Relaxed crystal structures

HgTe (Pmma), relaxed in r2SCAN+rVV10:
{"group": "Pmma", "cell": {"a": 32.414, "b": 4.596, "c": 6.602}, "sites": [["Hg", "4i", 0.0284, 0, 0.143], ["Te", "4j", 0.039, 0.5, 0.412], ["Hg", "4j", 0.1101, 0.5, 0.6932], ["Te", "4i", 0.1081, 0, 0.9358], ["Hg", "4i", 0.1801, 0, 0.1714], ["Te", "4j", 0.1782, 0.5, 0.4233], ["Hg", "2f", 0.25, 0.5, 0.6691], ["Te", "2e", 0.25, 0, 0.9204]]}

HgTe (P21/m), no spin, relaxed in r2SCAN+rVV10:
{"group": "P2_1/m", "cell": {"a": 4.571, "b": 32.004, "c": 6.544, "beta": 90.04}, "sites": [["Hg", "4f", 0.1421, 0.0271, 0.1155], ["Te", "4f", 0.5754, 0.0381, 0.4102], ["Hg", "4f", 0.3976, 0.109, 0.6649], ["Te", "4f", -0.0718, 0.1057, 0.9279], ["Hg", "4f", 0.0564, 0.1788, 0.1422], ["Te", "4f", 0.5225, 0.1779, 0.4126], ["Hg", "2e", 0.3932, 0.25, 0.6438], ["Te", "2e", -0.0748, 0.25, 0.9114]]}

HgTe (Pmmn), relaxed in r2SCAN+rVV10:
{"group": "Pmmn", "origin": 2, "cell": {"a": 22.696, "b": 4.596, "c": 6.498}, "sites": [["Hg", "4f", 0.0681, 0.25, 1.0851], ["Te", "4f", 0.9643, 0.25, 0.7021], ["Te", "4f", 0.1502, 0.25, 0.7703], ["Hg", "4f", 0.8572, 0.25, 0.4851], ["Hg", "2a", 0.25, 0.25, 1.0296], ["Te", "2b", 0.25, 0.75, 0.2824]]}

Hg13Te2 (P-3m1), relaxed in r2SCAN+rVV10:
{"group": "P-3m1", "cell": {"a": 4.632, "c": 22.873}, "sites": [["Hg", "2d", "1/3", "2/3", 0.0478], ["Te", "2d", "1/3", "2/3", 0.9106], ["Hg", "2d", "1/3", "2/3", 0.2022], ["Hg", "2d", "1/3", "2/3", 0.7389], ["Hg", "2c", 0, 0, 0.3227], ["Hg", "2d", "1/3", "2/3", 0.3833], ["Hg", "2d", "1/3", "2/3", 0.5585], ["Hg", "1b", 0, 0, 0.5]]}

Hg7Te (P-4m2), relaxed in r2SCAN+rVV10:
{"group": "P-4m2", "cell": {"a": 4.184, "c": 24.653}, "sites": [["Hg", "1a", 0, 0, 0], ["Te", "2g", 0, 0.5, 0.0754], ["Hg", "2f", 0.5, 0.5, 0.156], ["Hg", "2e", 0, 0, 0.1983], ["Hg", "2f", 0.5, 0.5, 0.2696], ["Hg", "2e", 0, 0, 0.3204], ["Hg", "2f", 0.5, 0.5, 0.3843], ["Hg", "2e", 0, 0, 0.4402], ["Hg", "1c", 0.5, 0.5, 0.5]]}

Hg17Te2 (Pm), relaxed in r2SCAN+rVV10:
{"group": "Pm", "cell": {"a": 4.443, "b": 4.3, "c": 26.533, "beta": 92.6}, "sites": [["Hg", "1a", 0, 0, 0], ["Te", "1a", 0.4559, 0, 0.0741], ["Te", "1b", 0.6918, 0.5, 0.9482], ["Hg", "1a", -0.1462, 0, 0.1784], ["Hg", "1a", 0.9664, 0, 0.2879], ["Hg", "1a", 0.7118, 0, 0.3894], ["Hg", "1a", 0.44, 0, 0.4895], ["Hg", "1a", 0.1736, 0, 0.5894], ["Hg", "1a", -0.0971, 0, 0.6895], ["Hg", "1a", -0.3731, 0, 0.7905], ["Hg", "1a", 1.3267, 0, 0.8904], ["Hg", "1b", 0.1748, 0.5, 0.1299], ["Hg", "1b", 0.4924, 0.5, 0.2319], ["Hg", "1b", 0.3453, 0.5, 0.3392], ["Hg", "1b", 0.0714, 0.5, 0.4405], ["Hg", "1b", 0.7988, 0.5, 0.5414], ["Hg", "1b", 0.5231, 0.5, 0.6431], ["Hg", "1b", 0.2419, 0.5, 0.7449], ["Hg", "1b", -0.0409, 0.5, 0.8451]]}

Hg9Te (R3m), relaxed in r2SCAN+rVV10:
{"group": "R3m", "cell": {"a": 4.586, "c": 93.345}, "sites": [["Hg", "3a", 0, 0, 0], ["Te", "3a", 0, 0, 0.3431], ["Hg", "3a", 0, 0, 0.3737], ["Te", "3a", 0, 0, 0.7174], ["Hg", "3a", 0, 0, 0.7488], ["Hg", "3a", 0, 0, 0.4279], ["Hg", "3a", 0, 0, 0.1104], ["Hg", "3a", 0, 0, 0.792], ["Hg", "3a", 0, 0, 0.4736], ["Hg", "3a", 0, 0, 0.1551], ["Hg", "3a", 0, 0, 0.8367], ["Hg", "3a", 0, 0, 0.5184], ["Hg", "3a", 0, 0, 0.2], ["Hg", "3a", 0, 0, 0.8817], ["Hg", "3a", 0, 0, 0.5633], ["Hg", "3a", 0, 0, 0.2447], ["Hg", "3a", 0, 0, 0.9261], ["Hg", "3a", 0, 0, 0.6076], ["Hg", "3a", 0, 0, 0.2894], ["Hg", "3a", 0, 0, 0.9703]]}

Te2Se (P-3m1), relaxed in r2SCAN+rVV10:
{"group": "P-3m1", "cell": {"a": 4.173, "c": 5.632}, "sites": [["Se", "1a", 0, 0, 0], ["Te", "2d", "1/3", "2/3", 0.3346]]}

Te (R-3m), no spin, relaxed in r2SCAN+rVV10:
{"group": "R-3m", "cell": {"a": 4.53, "c": 5.378}, "sites": [["Te", "3a", 0, 0, 0]]}

Te2Se (P-3m1), relaxed in r2SCAN:
{"group": "P-3m1", "cell": {"a": 4.215, "c": 5.614}, "sites": [["Se", "1a", 0, 0, 0], ["Te", "2d", "1/3", "2/3", 0.3351]]}
